Relaxed structures from a DFT study of the aqueous oxidation of the Ge-H bond of Ge(SiH3)2(OH)-H (a cluster model of SiGe) by peracetic acid; 3 further explicit waters, one-step oxidation

They can include metastable forms and fragments. Learned potentials proposed many of the starting structures.

The reactants' complex (2 C, 1 Ge, 18 H, 7 O and 2 Si atoms, singlet), relaxed in B3LYP-D4 in a continuum of water:
30
pbc="F F F"
O 1.052 -0.294 -0.545
Ge 1.108 -1.417 0.926
Si 1.694 -0.068 2.829
Si -1.076 -2.404 1.007
H 2.209 -2.445 0.588
O 0.323 2.165 -0.195
O -0.428 1.929 0.998
C -1.748 1.712 0.777
C -2.47 1.588 2.083
O -2.243 1.658 -0.329
O 0.683 0.23 -4.229
O -1.115 -0.286 -2.205
O 2.788 -0.466 -2.594
H 0.681 1.231 -0.38
H 2.534 -0.874 3.753
H 0.476 0.371 3.553
H 2.464 1.12 2.38
H -1.182 -3.246 2.226
H -1.313 -3.245 -0.194
H -2.1 -1.332 1.065
H 1.785 -0.43 -1.205
H -2.811 2.594 2.379
H -1.812 1.196 2.87
H -3.347 0.942 1.949
H 0.699 1.172 -4.46
H -0.048 0.138 -3.569
H -0.352 -0.388 -1.587
H -1.615 0.447 -1.803
H 3.074 -1.362 -2.828
H 2.091 -0.233 -3.259

The products' complex (2 C, 1 Ge, 18 H, 7 O and 2 Si atoms, singlet), relaxed in B3LYP-D4 in a continuum of water:
30
pbc="F F F"
O 0.399 0.404 -1.481
Ge 1.319 -0.735 -0.383
Si 3.323 0.435 0.246
Si 1.304 -2.921 -1.381
H -1.301 -1.205 0.695
O 0.204 -0.933 1.055
O -2.28 -1.475 0.578
C -2.792 -1.166 -0.596
C -4.221 -1.599 -0.759
O -2.162 -0.587 -1.481
O 0.354 3.42 1.688
O 0.536 0.994 2.897
O 0.522 3.056 -1.001
H -0.538 0.093 -1.529
H 4.23 0.488 -0.927
H 2.977 1.808 0.684
H 3.973 -0.309 1.352
H -0.108 -3.342 -1.555
H 2.011 -3.878 -0.494
H 1.981 -2.867 -2.7
H 0.421 3.31 0.703
H -4.271 -2.698 -0.705
H -4.827 -1.203 0.07
H -4.622 -1.256 -1.72
H 1.089 4.006 1.926
H 0.312 -0.211 1.735
H 1.418 0.926 3.292
H 0.512 1.89 2.467
H -0.21 3.47 -1.481
H 0.446 2.084 -1.193
